Relaxed structures: P6222 NbGe2(10-10) on F-43m AlAs(110)

2 cells of NbGe2(10-10) on 3 of AlAs(110), with [0001] along [1-1-2]; the film is strained by +2.5% and −1.0% in the plane and −0.3% along its normal. The learned potential PET-MAD placed the film on the substrate, for up to three pairs of terminations. DFT then relaxed up to 6 Å on each side of the interface, with the rest of the substrate held and the rest of the film rigid, and the same atoms of each slab alone.

The interface (27 Al, 27 As, 36 Ge and 18 Nb atoms), relaxed in r2SCAN+rVV10:
108
Lattice="4.0073 5.6672 0 -8.0146 5.6672 0 0 0 43.2" pbc="T T F"
As -2.008 4.08 6.58
As 2 4.08 6.58
As -2.008 9.747 6.58
Al -4.011 5.238 7.259
Al -0.003 5.238 7.259
Al -4.011 10.905 7.259
Al -2.003 2.849 8.702
Al 2.004 2.848 8.702
Al -2.003 8.516 8.702
As -0.001 1.425 8.815
As -4.008 7.093 8.815
As -0.001 7.093 8.815
As -2.003 4.222 10.779
As 2.005 4.222 10.779
Al -4.006 5.652 10.818
Al 0.001 5.652 10.818
As -2.003 9.889 10.779
Al -4.006 11.32 10.818
As 0 1.417 12.801
Al -2.004 2.834 12.801
Al 2.004 2.834 12.801
As -4.007 7.084 12.801
As 0 7.084 12.801
Al -2.004 8.501 12.801
Al 0 0 14.805
As -6.011 4.25 14.805
As -2.004 4.25 14.805
As 2.004 4.25 14.805
Al -4.007 5.667 14.805
Al 0 5.667 14.805
As 0 1.417 16.808
Al -2.004 2.834 16.808
Al 2.004 2.834 16.808
As -4.007 7.084 16.808
As 0 7.084 16.808
Al -2.004 8.501 16.808
As 2.001 4.225 18.845
As -6.02 4.294 18.751
As -2.003 4.272 18.793
Al -4.009 5.691 18.83
Al 0.016 5.66 18.803
Al 3.987 5.678 18.837
Al -2.01 8.472 20.652
Al -1.965 2.85 20.778
As -4.021 7.12 20.847
As 0.016 7.136 20.76
As -0.008 1.381 20.881
Al 1.957 2.854 20.902
As -5.941 4.225 22.596
As -1.902 4.187 22.812
Al -3.888 5.604 22.776
Al -0.005 5.8 22.799
As 1.915 4.264 22.926
Al 3.96 5.672 22.962
Nb -1.776 2.472 24.806
Nb -5.922 5.016 24.932
Ge 0.639 3.586 25.227
Ge -3.655 6.406 25.216
Ge 0.021 6.723 25.24
Ge -4.096 9.284 25.342
Ge 0.141 0.912 25.467
Ge -3.836 3.691 26.019
Nb -1.431 4.848 26.742
Nb 1.864 5.344 26.839
Nb -5.523 7.635 26.782
Nb -2.093 8.087 26.791
Ge -1.726 2.237 27.551
Ge -5.873 5.078 27.641
Ge 0.524 3.4 28.162
Ge -3.512 6.255 28.174
Ge -0.06 6.727 28.19
Ge -4.142 9.577 28.155
Nb -3.81 3.66 28.912
Nb 0.197 0.824 29.014
Ge -1.437 4.845 29.578
Ge 1.84 5.297 29.609
Ge -5.443 7.675 29.61
Ge -2.161 8.131 29.603
Ge -1.806 2.239 30.308
Ge -5.814 5.073 30.308
Nb 0.532 3.423 31.058
Nb -3.475 6.256 31.058
Nb -0.136 6.722 31.055
Nb -4.143 9.556 31.055
Ge 0.197 0.821 31.835
Ge -3.811 3.655 31.835
Ge -1.505 4.854 32.5
Ge 1.894 5.295 32.494
Ge -5.513 7.687 32.5
Ge -2.114 8.129 32.494
Nb -1.804 2.238 33.14
Nb -5.811 5.071 33.14
Ge 0.545 3.404 33.898
Ge -3.463 6.237 33.898
Ge -0.155 6.747 33.9
Ge -4.162 9.581 33.9
Ge 0.193 0.826 34.729
Ge -3.814 3.659 34.729
Nb -1.452 4.797 35.286
Nb 1.842 5.351 35.285
Nb -5.459 7.63 35.286
Nb -2.165 8.185 35.285
Ge -1.812 2.241 36.02
Ge -5.82 5.074 36.02
Ge 0.635 3.239 36.638
Ge -3.372 6.073 36.638
Ge -0.247 6.915 36.645
Ge -4.254 9.748 36.645

The strained slab of P6222 NbGe2(10-10) alone (36 Ge and 18 Nb atoms), relaxed in r2SCAN+rVV10:
54
Lattice="4.0073 5.6672 0 -8.0146 5.6672 0 0 0 25.6" pbc="T T F"
Nb -1.816 2.284 6.977
Nb -5.823 5.118 6.977
Ge 0.394 3.638 7.225
Ge -3.614 6.472 7.224
Ge -0.016 6.594 7.223
Ge -4.024 9.427 7.222
Ge 0.188 0.866 7.995
Ge -3.82 3.7 7.995
Nb -1.518 4.903 8.749
Nb 1.894 5.33 8.75
Nb -5.525 7.737 8.749
Nb -2.113 8.164 8.75
Ge -1.815 2.283 9.6
Ge -5.822 5.117 9.6
Ge 0.478 3.481 10.142
Ge -3.53 6.314 10.141
Ge -0.101 6.752 10.141
Ge -4.108 9.585 10.141
Nb 0.189 0.866 10.909
Nb -3.818 3.699 10.909
Ge -1.462 4.896 11.588
Ge 1.84 5.336 11.586
Ge -5.469 7.729 11.588
Ge -2.167 8.169 11.586
Ge -1.815 2.283 12.297
Ge -5.822 5.116 12.297
Nb 0.524 3.466 13.047
Nb -3.483 6.3 13.047
Nb -0.144 6.766 13.044
Nb -4.151 9.599 13.044
Ge 0.188 0.865 13.824
Ge -3.819 3.699 13.824
Ge -1.513 4.897 14.489
Ge 1.885 5.339 14.483
Ge -5.521 7.731 14.489
Ge -2.122 8.173 14.483
Nb -1.813 2.281 15.129
Nb -5.82 5.115 15.129
Ge 0.536 3.447 15.887
Ge -3.471 6.281 15.887
Ge -0.163 6.791 15.889
Ge -4.17 9.625 15.889
Ge 0.185 0.869 16.718
Ge -3.823 3.703 16.718
Nb -1.46 4.84 17.275
Nb 1.834 5.394 17.274
Nb -5.468 7.674 17.275
Nb -2.174 8.228 17.274
Ge -1.821 2.284 18.009
Ge -5.828 5.118 18.009
Ge 0.627 3.283 18.627
Ge -3.38 6.116 18.627
Ge -0.255 6.958 18.634
Ge -4.263 9.792 18.634

The interface (27 Al, 27 As, 36 Ge and 18 Nb atoms), relaxed in r2SCAN+rVV10:
108
Lattice="4.0073 5.6672 0 -8.0146 5.6672 0 0 0 43.2" pbc="T T F"
As -2.008 4.08 6.666
As 2 4.08 6.666
As -2.008 9.747 6.666
Al -4.011 5.238 7.346
Al -0.003 5.238 7.346
Al -4.011 10.905 7.346
Al -2.003 2.849 8.788
Al 2.004 2.848 8.788
Al -2.003 8.516 8.788
As -0.001 1.425 8.901
As -4.008 7.093 8.901
As -0.001 7.093 8.901
As -2.003 4.222 10.865
As 2.005 4.222 10.865
Al -4.006 5.652 10.904
Al 0.001 5.652 10.904
As -2.003 9.889 10.865
Al -4.006 11.32 10.904
As 0 1.417 12.887
Al -2.004 2.834 12.887
Al 2.004 2.834 12.887
As -4.007 7.084 12.887
As 0 7.084 12.887
Al -2.004 8.501 12.887
Al 0 0 14.891
As -6.011 4.25 14.891
As -2.004 4.25 14.891
As 2.004 4.25 14.891
Al -4.007 5.667 14.891
Al 0 5.667 14.891
As 0 1.417 16.895
Al -2.004 2.834 16.895
Al 2.004 2.834 16.895
As -4.007 7.084 16.895
As 0 7.084 16.895
Al -2.004 8.501 16.895
Al -0.004 0.018 18.904
As -6.034 4.274 18.853
As -1.985 4.274 18.865
As 2.013 4.258 18.889
Al -4.013 5.663 18.908
Al 0.02 5.686 18.929
Al -1.968 2.828 20.828
Al -2.046 8.45 20.767
As 0.048 1.432 20.931
As 0.005 7.178 20.892
Al -5.976 8.467 20.856
As -4.032 7.018 20.953
As 1.895 4.557 22.537
As -1.988 4.49 22.594
As -2.018 9.696 22.824
Al -3.932 11.234 22.85
Al -4.139 5.628 23.063
Al -0.078 5.988 23.064
Ge -5.249 7.227 24.733
Ge -2.383 8.037 24.76
Ge -1.435 4.042 24.895
Ge 1.74 4.819 24.948
Ge 0.112 0.383 25.412
Ge -3.856 3.201 25.577
Nb -0.29 6.285 26.077
Nb -3.429 5.738 26.227
Nb 0.486 2.904 26.341
Nb -4.25 9.114 26.361
Ge -5.856 4.619 26.882
Ge -1.915 1.734 26.965
Ge -5.511 7.135 27.645
Ge -2.215 7.711 27.645
Ge -1.502 4.327 27.692
Ge 1.762 4.848 27.735
Nb 0.133 0.344 28.36
Nb -3.88 3.169 28.436
Ge -3.558 5.793 29.044
Ge 0.451 2.932 29.084
Ge -0.202 6.232 29.052
Ge -4.19 9.049 29.076
Ge -1.867 1.754 29.76
Ge -5.889 4.593 29.75
Nb -1.541 4.353 30.509
Nb 1.793 4.823 30.506
Nb -5.548 7.186 30.509
Nb -2.215 7.656 30.506
Ge 0.126 0.338 31.256
Ge -3.881 3.172 31.256
Ge 0.498 2.93 31.965
Ge -3.51 5.763 31.965
Ge -0.242 6.243 31.959
Ge -4.25 9.076 31.959
Nb -1.879 1.755 32.62
Nb -5.886 4.589 32.62
Ge -1.552 4.335 33.413
Ge 1.808 4.836 33.407
Ge -5.559 7.169 33.413
Ge -2.199 7.67 33.407
Ge 0.126 0.336 33.947
Ge -3.881 3.17 33.947
Nb 0.457 2.928 34.763
Nb -3.551 5.761 34.763
Nb -0.199 6.251 34.756
Nb -4.206 9.085 34.756
Ge -1.875 1.748 35.647
Ge -5.882 4.582 35.647
Ge -1.64 4.546 36.331
Ge 1.905 4.623 36.337
Ge -5.648 7.38 36.331
Ge -2.102 7.457 36.337
Nb 0.128 0.336 36.588
Nb -3.879 3.169 36.588

The strained slab of P6222 NbGe2(10-10) alone (36 Ge and 18 Nb atoms), relaxed in r2SCAN+rVV10:
54
Lattice="4.0073 5.6672 0 -8.0146 5.6672 0 0 0 25.6" pbc="T T F"
Ge -1.444 4.21 6.955
Ge 1.703 4.994 6.958
Ge -5.451 7.044 6.955
Ge -2.304 7.827 6.958
Ge 0.131 0.351 7.569
Ge -3.877 3.184 7.569
Nb 0.502 2.903 8.309
Nb -3.505 5.736 8.309
Nb -0.246 6.3 8.307
Nb -4.253 9.133 8.307
Ge -1.874 1.766 9.019
Ge -5.881 4.6 9.019
Ge -1.528 4.324 9.685
Ge 1.786 4.876 9.685
Ge -5.535 7.158 9.685
Ge -2.222 7.71 9.685
Nb 0.129 0.35 10.476
Nb -3.878 3.183 10.476
Ge 0.446 2.969 11.094
Ge -3.561 5.802 11.094
Ge -0.188 6.23 11.091
Ge -4.195 9.064 11.091
Ge -1.874 1.767 11.81
Ge -5.882 4.6 11.81
Nb 1.797 4.835 12.547
Nb -2.211 7.668 12.547
Nb -1.537 4.365 12.55
Nb -5.544 7.198 12.55
Ge 0.13 0.35 13.297
Ge -3.877 3.184 13.297
Ge 0.501 2.942 14.006
Ge -3.506 5.775 14.006
Ge -0.238 6.255 14
Ge -4.246 9.088 14
Nb -1.875 1.768 14.661
Nb -5.882 4.601 14.661
Ge 1.812 4.848 15.448
Ge -2.195 7.682 15.448
Ge -1.548 4.347 15.454
Ge -5.556 7.181 15.454
Ge 0.13 0.348 15.988
Ge -3.878 3.182 15.988
Nb 0.461 2.94 16.804
Nb -3.547 5.773 16.804
Nb -0.195 6.263 16.797
Nb -4.202 9.097 16.797
Ge -1.871 1.761 17.688
Ge -5.878 4.594 17.688
Ge -1.636 4.559 18.372
Ge 1.909 4.635 18.378
Ge -5.644 7.392 18.372
Ge -2.098 7.469 18.378
Nb 0.132 0.348 18.629
Nb -3.875 3.181 18.629
